Relaxed surfaces of CuMoO4 (P-1)

Miller indices refer to the conventional cell with roughly a = 4.7 Å, b = 5.9 Å, c = 4.9 Å, alpha = 91.6°, beta = 93.0°, gamma = 80.5°. A slab's termination, or an adsorbate's site, needn't be the most stable one. Unless it was free, the lattice is the bulk crystal's, which may come from another functional.

A (010) slab with H2O added as an adsorbate (8 Cu, 2 H, 8 Mo and 33 O atoms), relaxed in r2SCAN with the first 14 atoms held:
51
Lattice="6.6085 0 0 0.1689 6.9656 0 0 0 25.1194" pbc="T T F"
O 0.306 0.889 5.252
O 3.694 4.375 5.25
O 0.906 3.478 6.195
O 4.294 6.963 6.195
Mo 0.593 1.79 6.642
Mo 3.982 5.274 6.641
O 2.009 1.079 7.493
O 5.398 4.562 7.491
Cu 3.872 1.309 7.555
Cu 0.653 4.791 7.554
O 5.721 1.703 7.762
O 2.501 5.186 7.761
O 3.696 2.517 9.109
O 0.476 5.999 9.108
O 0.916 3.098 9.22
O 4.309 6.583 9.222
Cu 5.594 2.93 9.305
Cu 2.377 6.411 9.303
Mo 2.303 2.853 10.285
Mo 5.694 6.331 10.286
O 2.064 0.844 10.608
O 5.447 4.328 10.609
O 5.996 0.988 10.782
O 2.77 4.483 10.766
O 3.983 2.5 11.829
O 0.785 5.983 11.849
O 1.319 2.65 12.005
O 4.716 6.125 12.012
Mo 1.098 0.643 12.331
Mo 4.454 4.123 12.329
Cu 4.429 0.542 13.335
Cu 1.144 4.054 13.315
O 2.486 0.396 13.399
O 5.834 3.843 13.385
O 6.323 0.984 13.515
O 3.048 4.452 13.497
O 4.317 1.797 14.883
O 0.992 5.241 14.873
Cu 2.877 5.657 15.023
O 4.772 5.915 15.04
Cu 6.19 2.183 15.068
O 1.452 2.386 15.116
Mo 2.843 1.688 15.982
Mo 6.12 5.213 16.039
O 6.051 3.463 16.444
O 2.71 6.959 16.423
O 6.676 6.257 17.244
O 3.127 2.584 17.398
O 4.375 5.037 17.614
H 3.964 4.16 17.712
H 3.682 5.707 17.663

A (010) slab with H2O added as an adsorbate (8 Cu, 2 H, 8 Mo and 33 O atoms), relaxed in r2SCAN with the first 14 atoms held:
51
Lattice="6.6085 0 0 0.1689 6.9656 0 0 0 25.1194" pbc="T T F"
O 0.306 0.889 5.252
O 3.694 4.375 5.25
O 0.906 3.478 6.195
O 4.294 6.963 6.195
Mo 0.593 1.79 6.642
Mo 3.982 5.274 6.641
O 2.009 1.079 7.493
O 5.398 4.562 7.491
Cu 3.872 1.309 7.555
Cu 0.653 4.791 7.554
O 5.721 1.703 7.762
O 2.501 5.186 7.761
O 3.696 2.517 9.109
O 0.476 5.999 9.108
O 0.917 3.096 9.222
O 4.309 6.58 9.223
Cu 5.595 2.929 9.307
Cu 2.377 6.41 9.304
Mo 2.304 2.85 10.287
Mo 5.694 6.327 10.287
O 2.064 0.842 10.609
O 5.448 4.325 10.612
O 5.994 0.985 10.785
O 2.771 4.48 10.772
O 3.986 2.5 11.831
O 0.783 5.979 11.852
O 1.319 2.648 12.008
O 4.71 6.123 12.011
Mo 1.096 0.64 12.333
Mo 4.453 4.123 12.332
Cu 4.422 0.535 13.34
Cu 1.147 4.05 13.318
O 2.479 0.4 13.404
O 5.835 3.848 13.39
O 6.32 0.982 13.516
O 3.049 4.442 13.508
O 4.305 1.786 14.889
O 0.993 5.236 14.895
O 4.778 5.934 15.007
Cu 6.178 2.174 15.06
O 1.439 2.426 15.136
Cu 2.887 5.615 15.061
Mo 2.823 1.679 15.981
Mo 6.101 5.195 16.01
O 2.455 0.005 16.381
O 5.983 3.456 16.424
O 6.553 6.179 17.305
O 4.08 4.94 17.358
O 3.116 2.478 17.458
H 3.838 4.053 17.679
H 3.657 5.61 17.904

A (010) slab with H2O added as an adsorbate (8 Cu, 2 H, 8 Mo and 33 O atoms), relaxed in r2SCAN with the first 14 atoms held:
51
Lattice="6.6085 0 0 0.1689 6.9656 0 0 0 25.1194" pbc="T T F"
O 0.306 0.889 5.252
O 3.694 4.375 5.25
O 0.906 3.478 6.195
O 4.294 6.963 6.195
Mo 0.593 1.79 6.642
Mo 3.982 5.274 6.641
O 2.009 1.079 7.493
O 5.398 4.562 7.491
Cu 3.872 1.309 7.555
Cu 0.653 4.791 7.554
O 5.721 1.703 7.762
O 2.501 5.186 7.761
O 3.696 2.517 9.109
O 0.476 5.999 9.108
O 0.917 3.098 9.22
O 4.31 6.583 9.222
Cu 5.594 2.928 9.306
Cu 2.378 6.409 9.305
Mo 2.303 2.852 10.285
Mo 5.695 6.33 10.287
O 2.064 0.844 10.608
O 5.448 4.328 10.61
O 5.994 0.987 10.787
O 2.768 4.482 10.769
O 3.983 2.502 11.823
O 0.785 5.984 11.845
O 1.316 2.65 12.004
O 4.713 6.125 12.011
Mo 1.096 0.644 12.33
Mo 4.451 4.125 12.328
Cu 4.428 0.544 13.334
Cu 1.14 4.057 13.313
O 2.483 0.395 13.398
O 5.829 3.843 13.385
O 6.321 0.984 13.515
O 3.045 4.452 13.497
O 4.313 1.798 14.882
O 0.988 5.243 14.871
Cu 2.874 5.657 15.022
O 4.77 5.918 15.042
Cu 6.186 2.186 15.066
O 1.45 2.388 15.12
Mo 2.843 1.691 15.982
Mo 6.117 5.21 16.038
O 6.04 3.463 16.444
O 2.696 6.964 16.421
O 6.675 6.246 17.248
O 3.133 2.586 17.398
O 4.354 5.041 17.603
H 3.672 5.725 17.646
H 3.924 4.171 17.689

A (010) slab with NH3 added as an adsorbate (8 Cu, 3 H, 8 Mo, 1 N and 32 O atoms), relaxed in r2SCAN with the first 14 atoms held:
52
Lattice="6.6085 0 0 0.1689 6.9656 0 0 0 25.1194" pbc="T T F"
O 0.306 0.889 5.252
O 3.694 4.375 5.25
O 0.906 3.478 6.195
O 4.294 6.963 6.195
Mo 0.593 1.79 6.642
Mo 3.982 5.274 6.641
O 2.009 1.079 7.493
O 5.398 4.562 7.491
Cu 3.872 1.309 7.555
Cu 0.653 4.791 7.554
O 5.721 1.703 7.762
O 2.501 5.186 7.761
O 3.696 2.517 9.109
O 0.476 5.999 9.108
O 0.919 3.097 9.217
O 4.304 6.582 9.217
Cu 5.596 2.931 9.3
Cu 2.373 6.413 9.308
Mo 2.303 2.842 10.282
Mo 5.689 6.334 10.284
O 2.058 0.845 10.615
O 5.447 4.329 10.604
O 5.989 0.999 10.769
O 2.77 4.466 10.783
O 3.999 2.488 11.848
O 0.76 5.992 11.842
O 1.314 2.646 12.005
O 4.693 6.138 11.998
Mo 1.053 0.654 12.337
Mo 4.471 4.122 12.325
Cu 4.374 0.593 13.288
Cu 1.171 3.999 13.331
O 2.433 0.417 13.421
O 5.848 3.894 13.385
O 6.28 1.015 13.504
O 3.08 4.435 13.519
O 4.237 1.73 14.914
O 1.057 5.195 14.856
Cu 2.908 5.649 15.021
O 4.764 6.086 15.065
O 1.322 2.37 15.279
Cu 6.121 1.813 15.359
Mo 6.114 5.22 15.893
Mo 2.774 1.617 16.018
O 5.476 3.668 16.212
O 2.596 6.893 16.427
N 6.158 1.566 17.388
O 6.474 5.868 17.432
O 3.111 2.401 17.485
H 6.382 0.62 17.707
H 5.25 1.845 17.753
H 0.22 2.231 17.758

A (010) slab with NH3 added as an adsorbate (8 Cu, 3 H, 8 Mo, 1 N and 32 O atoms), relaxed in r2SCAN with the first 14 atoms held:
52
Lattice="6.6085 0 0 0.1689 6.9656 0 0 0 25.1194" pbc="T T F"
O 0.306 0.889 5.252
O 3.694 4.375 5.25
O 0.906 3.478 6.195
O 4.294 6.963 6.195
Mo 0.593 1.79 6.642
Mo 3.982 5.274 6.641
O 2.009 1.079 7.493
O 5.398 4.562 7.491
Cu 3.872 1.309 7.555
Cu 0.653 4.791 7.554
O 5.721 1.703 7.762
O 2.501 5.186 7.761
O 3.696 2.517 9.109
O 0.476 5.999 9.108
O 0.922 3.101 9.225
O 4.305 6.579 9.22
Cu 5.598 2.926 9.305
Cu 2.374 6.411 9.304
Mo 2.307 2.845 10.288
Mo 5.692 6.335 10.285
O 2.061 0.845 10.609
O 5.454 4.325 10.608
O 5.988 1 10.767
O 2.775 4.467 10.791
O 4.01 2.501 11.847
O 0.761 5.983 11.822
O 1.329 2.641 12.017
O 4.704 6.131 12.004
Mo 1.062 0.639 12.327
Mo 4.489 4.125 12.33
Cu 4.358 0.573 13.318
Cu 1.212 4.03 13.332
O 2.437 0.357 13.385
O 5.88 3.878 13.398
O 6.268 0.97 13.495
O 3.102 4.462 13.516
O 4.199 1.752 14.868
O 1.106 5.28 14.887
Cu 6.079 2.173 15.017
O 1.372 2.408 15.112
Cu 2.977 5.674 15.063
O 4.845 5.886 15.082
Mo 6.224 5.178 15.961
Mo 2.739 1.729 16.092
O 5.898 3.489 16.393
O 2.862 6.933 16.464
O 3.387 2.775 17.264
O 6.484 6.05 17.395
H 0.552 0.757 17.762
N 1.091 1.623 17.774
H 0.444 2.407 17.762
H 1.605 1.653 18.646

A (010) slab (8 Cu, 8 Mo and 32 O atoms), relaxed in r2SCAN with the first 14 atoms held:
48
Lattice="6.6085 0 0 0.1689 6.9656 0 0 0 25.1194" pbc="T T F"
O 0.306 0.889 5.252
O 3.694 4.375 5.25
O 0.906 3.478 6.195
O 4.294 6.963 6.195
Mo 0.593 1.79 6.642
Mo 3.982 5.274 6.641
O 2.009 1.079 7.493
O 5.398 4.562 7.491
Cu 3.872 1.309 7.555
Cu 0.653 4.791 7.554
O 5.721 1.703 7.762
O 2.501 5.186 7.761
O 3.696 2.517 9.109
O 0.476 5.999 9.108
O 0.918 3.098 9.222
O 4.307 6.58 9.222
Cu 5.595 2.926 9.307
Cu 2.375 6.409 9.306
Mo 2.304 2.843 10.286
Mo 5.693 6.326 10.285
O 2.059 0.845 10.611
O 5.448 4.328 10.61
O 5.989 0.988 10.781
O 2.769 4.47 10.783
O 3.993 2.5 11.838
O 0.772 5.983 11.838
O 1.314 2.643 12.01
O 4.701 6.126 12.009
Mo 1.068 0.644 12.334
Mo 4.456 4.128 12.334
Cu 4.385 0.562 13.313
Cu 1.166 4.044 13.313
O 2.454 0.39 13.398
O 5.843 3.874 13.397
O 6.285 0.972 13.511
O 3.065 4.452 13.512
O 4.259 1.786 14.857
O 1.04 5.268 14.857
Cu 6.107 2.182 15.065
O 1.361 2.409 15.131
Cu 2.889 5.662 15.065
O 4.751 5.892 15.127
Mo 2.778 1.697 15.979
Mo 6.167 5.182 15.978
O 2.467 0.008 16.425
O 5.853 3.494 16.425
O 3.069 2.596 17.369
O 6.456 6.083 17.367
